Relaxed structures: P-4m2 AlInAs2(100) [zincblende (110)] on Pm-3m BaSnO3(110)

1 cell of AlInAs2(100) on 1 of BaSnO3(110), with [010] along [001]; the film is strained by −0.4% and −1.1% in the plane and +0.7% along its normal. The learned potential PET-MAD placed the film on the substrate, for up to three pairs of terminations. DFT then relaxed up to 6 Å on each side of the interface, with the rest of the substrate held and the rest of the film rigid, and the same atoms of each slab alone.

The interface (6 Al, 12 As, 7 Ba, 6 In, 21 O and 7 Sn atoms), relaxed in r2SCAN+rVV10:
59
Lattice="4.1233 0 0 0 5.8312 0 0 0 60.48" pbc="T T F"
O 2.063 4.471 7.929
Ba 0.001 5.684 8.937
O 0.001 2.621 9.081
Sn 2.063 2.974 9.178
O 2.062 1.304 10.377
O 2.058 4.23 10.749
O 4.123 0.017 12.008
Sn 2.061 5.826 12.012
Ba 4.121 2.889 12.059
O 2.062 1.458 13.481
O 2.062 4.373 13.481
Ba 0 0 14.939
O 0 2.916 14.939
Sn 2.062 2.916 14.939
O 2.062 1.458 16.397
O 2.062 4.373 16.397
O 0 0 17.855
Sn 2.062 0 17.855
Ba 0 2.916 17.855
O 2.062 1.458 19.312
O 2.062 4.373 19.312
Ba 0 0 20.77
O 0 2.916 20.77
Sn 2.062 2.916 20.77
O 2.062 1.458 22.228
O 2.062 4.373 22.228
Ba 4.117 2.909 23.644
O 4.119 0.018 23.681
Sn 2.057 5.82 23.691
O 2.048 4.31 25.063
O 2.057 1.271 25.325
O 4.109 2.886 26.339
Sn 2.045 2.913 26.523
Ba 4.121 5.7 26.695
O 2.096 4.301 27.997
As 0.112 1.958 29.325
Al 2.156 3.363 29.529
In 0.113 0.466 31.461
As 2.174 4.705 31.567
As 0.097 2.002 33.591
Al 2.158 3.343 33.611
In 0.095 0.437 35.685
As 2.157 4.669 35.687
As 0.098 2.015 37.769
Al 2.159 3.35 37.77
In 0.095 0.437 39.852
As 2.157 4.669 39.854
As 0.098 2.015 41.936
Al 2.159 3.35 41.937
In 0.095 0.437 44.019
As 2.157 4.669 44.021
As 0.098 2.015 46.103
Al 2.159 3.35 46.104
In 0.099 0.418 48.156
As 2.161 4.641 48.201
As 0.102 2.006 50.26
Al 2.164 3.348 50.337
In 0.097 5.828 51.879
As 2.16 4.442 52.538

The strained slab of P-4m2 AlInAs2(100) [zincblende (110)] alone (6 Al, 12 As and 6 In atoms), relaxed in r2SCAN+rVV10:
24
Lattice="4.1233 0 0 0 5.8312 0 0 0 38.4" pbc="T T F"
As 0.068 1.833 7.479
Al 2.13 2.91 8.253
In 0.069 0.439 9.739
As 2.131 4.668 9.932
As 0.069 1.948 11.922
Al 2.131 3.306 11.993
In 0.068 0.408 14.047
As 2.131 4.64 14.049
As 0.071 1.986 16.131
Al 2.132 3.321 16.132
In 0.068 0.408 18.214
As 2.131 4.64 18.215
As 0.071 1.986 20.298
Al 2.132 3.321 20.299
In 0.068 0.408 22.381
As 2.131 4.64 22.383
As 0.071 1.986 24.465
Al 2.132 3.321 24.466
In 0.072 0.389 26.518
As 2.135 4.612 26.563
As 0.076 1.978 28.622
Al 2.138 3.319 28.699
In 0.07 5.8 30.241
As 2.134 4.414 30.9

The interface (6 Al, 12 As, 7 Ba, 6 In, 21 O and 7 Sn atoms), relaxed in r2SCAN+rVV10:
59
Lattice="4.1233 0 0 0 5.8312 0 0 0 60.48" pbc="T T F"
O 2.063 4.471 7.755
Ba 0.001 5.684 8.763
O 0.001 2.621 8.907
Sn 2.063 2.974 9.004
O 2.062 1.304 10.202
O 2.058 4.23 10.575
O 4.123 0.017 11.834
Sn 2.061 5.826 11.838
Ba 4.121 2.889 11.885
O 2.062 1.458 13.307
O 2.062 4.373 13.307
Ba 0 0 14.765
O 0 2.916 14.765
Sn 2.062 2.916 14.765
O 2.062 1.458 16.223
O 2.062 4.373 16.223
O 0 0 17.68
Sn 2.062 0 17.68
Ba 0 2.916 17.68
O 2.062 1.458 19.138
O 2.062 4.373 19.138
Ba 0 0 20.596
O 0 2.916 20.596
Sn 2.062 2.916 20.596
O 2.062 1.458 22.054
O 2.062 4.373 22.054
O 0 0.021 23.503
Ba 4.123 2.905 23.47
Sn 2.061 5.823 23.52
O 2.061 4.28 24.842
O 2.062 1.263 25.168
O 4.123 2.795 26.234
Sn 2.061 2.927 26.326
Ba 0.001 5.699 26.589
O 2.065 4.321 27.732
As 0.018 1.736 29.404
In 2.079 3.322 29.668
Al 0.019 0.568 31.549
As 2.08 5.053 31.587
As 0.018 1.857 33.662
In 2.079 3.453 33.66
Al 0.018 0.535 35.744
As 2.08 5.031 35.742
As 0.016 1.854 37.827
In 2.077 3.453 37.826
Al 0.018 0.535 39.911
As 2.08 5.031 39.909
As 0.016 1.854 41.994
In 2.077 3.453 41.993
Al 0.018 0.535 44.078
As 2.08 5.031 44.077
As 0.016 1.854 46.161
In 2.077 3.453 46.16
Al 0.018 0.516 48.215
As 2.08 4.998 48.276
As 0.022 1.88 50.266
In 2.085 3.483 50.456
Al 0.013 0.134 51.949
As 2.078 4.889 52.708

The strained slab of P-4m2 AlInAs2(100) [zincblende (110)] alone (6 Al, 12 As and 6 In atoms), relaxed in r2SCAN+rVV10:
24
Lattice="4.1233 0 0 0 5.8312 0 0 0 38.4" pbc="T T F"
As 0.012 1.611 7.491
In 2.074 2.996 8.139
Al 0.013 0.522 9.697
As 2.075 4.998 9.766
As 0.014 1.805 11.838
In 2.076 3.412 11.869
Al 0.014 0.506 13.934
As 2.076 5.002 13.932
As 0.013 1.825 16.017
In 2.073 3.424 16.016
Al 0.014 0.506 18.101
As 2.076 5.002 18.099
As 0.013 1.825 20.184
In 2.073 3.424 20.183
Al 0.014 0.506 22.268
As 2.076 5.002 22.267
In 2.073 3.424 24.35
As 0.013 1.825 24.351
Al 0.015 0.487 26.405
As 2.077 4.969 26.466
As 0.019 1.851 28.456
In 2.082 3.454 28.646
Al 0.01 0.105 30.139
As 2.074 4.859 30.898
